Relaxed structures: Pnnm Ti2Se(100) on I4/mmm Pt2Si(101)

2 cells of Ti2Se(100) on 7 of Pt2Si(101), with [001] along [1-3-1]; the film is strained by +1.7% and −2.7% in the plane and +0.5% along its normal. The learned potential PET-MAD placed the film on the substrate, for up to three pairs of terminations. DFT then relaxed up to 6 Å on each side of the interface, with the rest of the substrate held and the rest of the film rigid, and the same atoms of each slab alone.

The interface (56 Pt, 24 Se, 28 Si and 48 Ti atoms), relaxed in r2SCAN+rVV10:
156
Lattice="5.9068 3.5694 0 -9.8447 10.7082 0 0 0 38.4" pbc="T T F"
Pt 1.966 1.586 7.403
Pt -3.941 5.156 7.403
Pt -0.003 5.156 7.403
Pt 3.935 5.156 7.403
Pt -5.91 8.725 7.403
Pt -1.972 8.725 7.403
Pt -3.941 12.294 7.403
Si -0.002 0.376 7.883
Si -1.97 3.946 7.883
Si 1.967 3.946 7.883
Si -3.939 7.515 7.883
Si -0.001 7.515 7.883
Si -5.908 11.084 7.883
Si -1.97 11.084 7.883
Pt -0.002 2.788 8.843
Pt 3.936 2.788 8.843
Pt -1.971 6.358 8.843
Pt 1.967 6.358 8.843
Pt -7.877 9.927 8.843
Pt -3.94 9.927 8.843
Pt -0.002 9.927 8.843
Pt -0.001 0.418 10.419
Pt -1.97 3.987 10.419
Pt 1.968 3.987 10.419
Pt -3.939 7.556 10.419
Pt -0.001 7.556 10.419
Pt -5.908 11.126 10.419
Pt -1.97 11.126 10.419
Si -0.001 2.768 11.251
Si 3.937 2.768 11.251
Si -1.969 6.337 11.251
Si 1.968 6.337 11.251
Si -7.876 9.907 11.251
Si -3.938 9.907 11.251
Si -0.001 9.907 11.251
Pt 1.969 1.553 12.056
Pt -3.938 5.122 12.056
Pt 0 5.122 12.056
Pt 3.938 5.122 12.056
Pt -5.907 8.691 12.056
Pt -1.969 8.691 12.056
Pt -3.938 12.261 12.056
Pt 0 2.639 13.698
Pt 3.938 2.639 13.698
Pt -1.969 6.208 13.698
Pt 1.969 6.208 13.698
Pt -7.876 9.778 13.698
Pt -3.938 9.778 13.698
Pt 0 9.778 13.698
Si 1.996 1.406 14.535
Si -3.922 5.011 14.478
Si -0.018 4.979 14.467
Si 3.952 5 14.516
Si -2.011 8.585 14.511
Si -5.925 8.574 14.564
Si -3.91 12.117 14.561
Pt -0.027 7.386 15.233
Pt 0.018 0.185 15.339
Pt 1.975 3.774 15.272
Pt -1.95 10.925 15.328
Pt -1.983 3.77 15.365
Pt -4 7.373 15.373
Pt -5.852 10.91 15.389
Pt 0.036 5.083 16.835
Pt -4.034 4.957 16.879
Pt -2.052 8.618 16.895
Pt 2.068 1.441 16.975
Pt 3.868 4.887 16.96
Pt -6.053 8.534 17.064
Pt -3.715 12.027 17.056
Si -0.069 7.431 17.64
Si 0.044 0.151 17.738
Si 1.921 3.847 17.698
Si -5.813 10.841 17.85
Si -2.156 3.749 17.869
Si -4.066 7.369 17.895
Pt -0.088 2.719 18.177
Pt -2.034 6.167 18.179
Pt -0.13 9.675 18.546
Pt -3.932 9.635 18.673
Si -2.012 11.201 18.762
Pt -5.568 12.975 18.783
Pt 1.738 6.285 18.876
Pt -7.815 10.012 18.892
Ti -3.601 5.221 19.987
Ti -0.609 6.997 20.17
Se 0.272 1.76 20.337
Se 3.083 3.718 20.291
Ti 0.676 4.33 20.561
Ti -5.177 7.934 20.63
Ti -2.079 2.595 20.665
Ti -2.133 9.71 20.847
Ti -4.68 10.912 20.867
Ti -7.292 11.997 21.13
Ti -7.748 8.908 21.209
Ti -4.387 13.81 21.156
Se -2.804 7.25 21.411
Se 0.229 9.013 21.515
Ti 1.489 6.733 21.932
Ti -1.545 4.985 21.979
Ti -0.016 2.326 22.732
Ti 2.943 4.086 22.731
Se -8.544 10.657 23.007
Se -5.583 12.425 22.968
Ti -3.696 8.924 23.181
Ti -0.713 10.715 23.202
Ti -4.032 6.021 23.341
Ti -1.115 7.783 23.332
Ti -6.151 9.945 23.512
Ti -3.229 11.692 23.536
Ti -2.375 3.003 24.028
Ti 0.588 4.781 24.041
Ti 2.17 1.967 24.435
Ti 5.109 3.743 24.446
Se 1.148 7.296 24.445
Se -1.799 5.518 24.465
Se -5.086 7.929 25.089
Se -2.141 9.707 25.089
Se -0.143 2.524 25.306
Se 2.808 4.318 25.305
Ti -2.77 7.336 25.888
Ti 0.183 9.121 25.888
Se -6.73 10.875 25.931
Se -3.777 12.66 25.931
Ti -7.286 8.341 26.425
Ti -4.333 10.126 26.425
Ti -1.238 4.564 26.735
Ti 1.715 6.349 26.735
Ti 0.881 0.614 27.094
Ti 3.834 2.398 27.094
Ti 1.264 3.533 27.139
Ti 4.218 5.317 27.139
Se -3.629 5.335 27.288
Se -0.676 7.12 27.288
Ti -4.882 7.608 27.791
Ti -1.929 9.392 27.791
Ti -6.399 10.279 28.417
Ti -3.446 12.064 28.417
Ti -2.75 3.678 28.991
Ti 0.204 5.463 28.991
Se 2.121 1.929 29.065
Se 5.074 3.714 29.065
Ti -2.385 6.648 29.109
Ti 0.569 8.433 29.109
Ti -0.276 2.691 29.363
Ti 2.678 4.476 29.363
Ti -6.928 7.72 29.726
Ti -3.975 9.505 29.726
Ti -8.445 10.407 30.112
Ti -5.492 12.192 30.112
Se -4.548 6.982 30.405
Se -1.595 8.766 30.405
Se -1.358 4.722 30.745
Se 1.596 6.507 30.745
Se -6.171 9.921 31.077
Se -3.217 11.705 31.077

The strained slab of Pnnm Ti2Se(100) alone (24 Se and 48 Ti atoms), relaxed in r2SCAN+rVV10:
72
Lattice="5.9068 3.5694 0 -9.8447 10.7082 0 0 0 25.6" pbc="T T F"
Se 0.243 1.832 7.192
Se 3.196 3.617 7.192
Ti -3.448 5.031 7.513
Ti -0.494 6.815 7.513
Ti -2.114 2.484 8.038
Ti 0.84 4.268 8.038
Ti -5.23 8.136 8.311
Ti -2.276 9.919 8.311
Ti -7.716 9.107 8.481
Ti -4.757 10.895 8.481
Ti -7.395 12.164 8.485
Ti -4.443 13.95 8.485
Se -2.779 7.303 8.552
Se 0.175 9.088 8.552
Ti -1.511 4.99 9.219
Ti 1.443 6.775 9.219
Ti -0.008 2.314 9.861
Ti 2.945 4.099 9.861
Se -8.575 10.731 10.289
Se -5.622 12.516 10.289
Ti -4.035 5.994 10.502
Ti -1.082 7.779 10.502
Ti -3.677 8.933 10.456
Ti -0.723 10.718 10.456
Ti -6.183 9.963 10.781
Ti -3.23 11.748 10.782
Ti -2.384 3.017 11.246
Ti 0.57 4.801 11.246
Ti 2.149 1.992 11.73
Ti 5.102 3.776 11.73
Se -1.815 5.546 11.691
Se 1.138 7.33 11.691
Se -5.099 7.949 12.358
Se -2.145 9.733 12.357
Se -0.164 2.567 12.511
Se 2.789 4.352 12.511
Ti -2.779 7.361 13.136
Ti 0.174 9.145 13.136
Se -6.739 10.9 13.179
Se -3.786 12.685 13.179
Ti -7.296 8.366 13.672
Ti -4.342 10.15 13.672
Ti -1.247 4.588 13.982
Ti 1.706 6.373 13.982
Ti 0.872 0.638 14.341
Ti 3.825 2.423 14.341
Ti 1.255 3.557 14.386
Ti 4.209 5.342 14.386
Se -3.638 5.36 14.535
Se -0.685 7.144 14.535
Ti -4.891 7.632 15.039
Ti -1.938 9.417 15.039
Ti -6.409 10.304 15.664
Ti -3.455 12.088 15.664
Ti -2.759 3.703 16.239
Ti 0.195 5.487 16.239
Se 2.112 1.954 16.312
Se 5.065 3.738 16.312
Ti -2.394 6.673 16.357
Ti 0.559 8.457 16.357
Ti -0.285 2.716 16.611
Ti 2.668 4.5 16.611
Ti -6.937 7.745 16.973
Ti -3.984 9.529 16.973
Ti -8.454 10.432 17.36
Ti -5.501 12.216 17.36
Se -4.557 7.006 17.652
Se -1.604 8.791 17.652
Se -1.367 4.747 17.992
Se 1.587 6.532 17.992
Se -6.18 9.945 18.324
Se -3.226 11.73 18.324

The interface (56 Pt, 24 Se, 28 Si and 48 Ti atoms), relaxed in r2SCAN+rVV10:
156
Lattice="5.9068 3.5694 0 -9.8447 10.7082 0 0 0 38.4" pbc="T T F"
Pt 1.966 1.586 7.19
Pt -3.941 5.156 7.19
Pt -0.003 5.156 7.19
Pt 3.935 5.156 7.19
Pt -5.91 8.725 7.19
Pt -1.972 8.725 7.19
Pt -3.941 12.294 7.19
Si -0.002 0.376 7.669
Si -1.97 3.946 7.669
Si 1.967 3.946 7.669
Si -3.939 7.515 7.669
Si -0.001 7.515 7.669
Si -5.908 11.084 7.669
Si -1.97 11.084 7.669
Pt -0.002 2.788 8.63
Pt 3.936 2.788 8.63
Pt -1.971 6.358 8.63
Pt 1.967 6.358 8.63
Pt -7.877 9.927 8.63
Pt -3.94 9.927 8.63
Pt -0.002 9.927 8.63
Pt -0.001 0.418 10.206
Pt -1.97 3.987 10.206
Pt 1.968 3.987 10.206
Pt -3.939 7.556 10.206
Pt -0.001 7.556 10.206
Pt -5.908 11.126 10.206
Pt -1.97 11.126 10.206
Si -0.001 2.768 11.038
Si 3.937 2.768 11.038
Si -1.969 6.337 11.038
Si 1.968 6.337 11.038
Si -7.876 9.907 11.038
Si -3.938 9.907 11.038
Si -0.001 9.907 11.038
Pt 1.969 1.553 11.843
Pt -3.938 5.122 11.843
Pt 0 5.122 11.843
Pt 3.938 5.122 11.843
Pt -5.907 8.691 11.843
Pt -1.969 8.691 11.843
Pt -3.938 12.261 11.843
Pt 0 2.639 13.485
Pt 3.938 2.639 13.485
Pt -1.969 6.208 13.485
Pt 1.969 6.208 13.485
Pt -7.876 9.778 13.485
Pt -3.938 9.778 13.485
Pt 0 9.778 13.485
Si 1.984 1.428 14.244
Si 3.921 5.019 14.237
Si -3.971 5.018 14.32
Si -3.894 12.089 14.31
Si 0.017 5.063 14.408
Si -5.945 8.506 14.382
Si -1.985 8.556 14.397
Pt -0.034 0.212 14.993
Pt -5.902 10.866 15.018
Pt 1.929 3.81 15.076
Pt -1.965 3.966 15.122
Pt -0.026 7.378 15.119
Pt -3.916 7.341 15.18
Pt -1.981 10.797 15.273
Pt 1.984 1.323 16.59
Pt 3.721 5.289 16.568
Pt -4.075 12.052 16.714
Pt -4.105 5.007 16.751
Pt -5.883 8.225 16.864
Pt -1.895 8.258 16.994
Pt -0.593 5.59 17.217
Si -0.135 0.359 17.334
Si 1.587 4.492 17.375
Si -5.887 10.639 17.373
Si -2.216 3.885 17.675
Pt -0.011 2.809 17.776
Pt 3.623 3.025 17.833
Si -3.894 7.232 17.814
Si -1.939 10.647 17.894
Pt -7.932 9.558 18.029
Pt -4.013 9.565 18.512
Pt 0.011 9.415 18.733
Pt 1.581 6.605 18.776
Si -0.861 7.057 19.191
Pt -3.147 5.539 19.428
Se -5.596 12.592 19.841
Se -8.586 10.951 19.925
Ti -3.24 11.846 20.128
Ti -6.133 10.164 20.199
Se -0.282 3.064 20.313
Se 2.705 4.798 20.361
Ti -1.774 9.368 20.745
Ti -4.606 7.584 20.791
Ti 2.076 2.362 21.069
Ti 5.004 4.117 21.091
Ti 0.74 8.194 21.14
Ti -2.56 3.509 21.306
Ti 0.462 5.293 21.354
Ti -2.087 6.582 21.455
Se -7.021 8.181 21.571
Se -4.092 10.002 21.71
Ti -8.29 10.425 22.308
Ti -5.375 12.266 22.318
Ti -0.001 2.511 22.916
Ti 2.945 4.311 22.929
Se -1.285 4.825 23.209
Se 1.663 6.652 23.192
Ti -3.205 8.342 23.427
Ti -0.241 10.129 23.388
Ti -5.821 9.483 23.506
Ti -2.815 11.306 23.51
Ti -3.675 5.559 23.773
Ti -0.693 7.357 23.796
Ti 2.388 1.769 24.267
Ti 5.338 3.554 24.261
Ti -2.152 2.812 24.663
Ti 0.817 4.604 24.663
Se -8.03 9.979 24.746
Se -5.074 11.758 24.741
Se -4.743 7.564 25.353
Se -1.789 9.349 25.353
Se 0.178 2.21 25.508
Se 3.131 3.995 25.508
Ti -7.063 8.146 26.09
Ti -4.11 9.93 26.09
Se -3.092 4.604 26.157
Se -0.139 6.389 26.157
Ti -2.538 7.131 26.644
Ti 0.416 8.916 26.644
Ti -8.593 10.907 27.051
Ti -5.64 12.692 27.051
Ti -0.856 4.162 27.329
Ti 2.097 5.947 27.329
Ti 1.72 3 27.351
Ti 4.673 4.785 27.351
Se -6.212 10.157 27.491
Se -3.258 11.942 27.491
Ti -4.945 7.871 28.011
Ti -1.992 9.656 28.011
Ti -3.415 5.188 28.638
Ti -0.461 6.973 28.638
Ti -7.383 8.707 29.22
Ti -4.43 10.491 29.22
Se -2.075 2.819 29.279
Se 0.878 4.604 29.279
Ti -7.022 11.718 29.375
Ti -4.068 13.503 29.375
Ti 0.348 2.001 29.465
Ti 3.302 3.786 29.465
Ti -2.885 7.739 29.955
Ti 0.069 9.524 29.955
Ti -1.361 5.056 30.317
Ti 1.592 6.84 30.317
Se -5.283 8.493 30.625
Se -2.329 10.277 30.625
Se -3.641 5.55 31.294
Se -0.687 7.335 31.294

The strained slab of Pnnm Ti2Se(100) alone (24 Se and 48 Ti atoms), relaxed in r2SCAN+rVV10:
72
Lattice="5.9068 3.5694 0 -9.8447 10.7082 0 0 0 25.6" pbc="T T F"
Se -8.542 10.854 6.879
Se -5.589 12.638 6.879
Se -0.325 3.091 7.562
Se 2.628 4.876 7.562
Ti -6.258 10.359 7.855
Ti -3.305 12.144 7.855
Ti 2.058 2.351 8.255
Ti 5.011 4.136 8.255
Ti -4.566 7.35 8.702
Ti -1.613 9.134 8.702
Ti -2.475 3.375 8.903
Ti 0.479 5.16 8.903
Ti -2.111 6.389 8.855
Ti 0.842 8.174 8.855
Se -7.001 8.171 8.999
Se -4.048 9.956 8.999
Ti -8.329 10.507 9.551
Ti -5.376 12.291 9.551
Ti 0.001 2.49 10.209
Ti 2.955 4.275 10.209
Se -1.27 4.781 10.692
Se 1.684 6.566 10.692
Ti -3.19 8.348 10.856
Ti -5.793 9.528 10.909
Ti -0.236 10.133 10.856
Ti -2.84 11.313 10.909
Ti -3.653 5.547 11.161
Ti -0.699 7.331 11.161
Ti 2.381 1.775 11.563
Ti 5.335 3.559 11.563
Ti -2.133 2.789 12.1
Ti 0.821 4.573 12.1
Se -8.035 9.981 12.057
Se -5.082 11.766 12.057
Se -4.737 7.564 12.732
Se -1.784 9.349 12.732
Se 0.183 2.21 12.887
Se 3.137 3.995 12.887
Se -3.087 4.604 13.536
Se -0.133 6.389 13.536
Ti -7.058 8.146 13.469
Ti -4.105 9.93 13.469
Ti -2.533 7.131 14.023
Ti 0.421 8.916 14.023
Ti -8.588 10.907 14.43
Ti -5.634 12.692 14.43
Ti 1.725 3 14.73
Ti -0.851 4.162 14.708
Ti 4.679 4.785 14.73
Ti 2.102 5.947 14.708
Se -6.206 10.157 14.871
Se -3.253 11.942 14.871
Ti -4.94 7.871 15.391
Ti -1.987 9.656 15.391
Ti -3.409 5.188 16.017
Ti -0.456 6.973 16.017
Ti -7.378 8.707 16.599
Ti -4.425 10.491 16.599
Se -2.07 2.819 16.659
Se 0.883 4.604 16.659
Ti 0.353 2.001 16.845
Ti 3.307 3.786 16.845
Ti -7.016 11.718 16.754
Ti -4.063 13.503 16.754
Ti -2.879 7.739 17.334
Ti 0.074 9.524 17.334
Ti -1.356 5.056 17.696
Ti 1.597 6.841 17.696
Se -5.278 8.492 18.005
Se -2.324 10.277 18.005
Se -3.635 5.55 18.673
Se -0.682 7.335 18.673
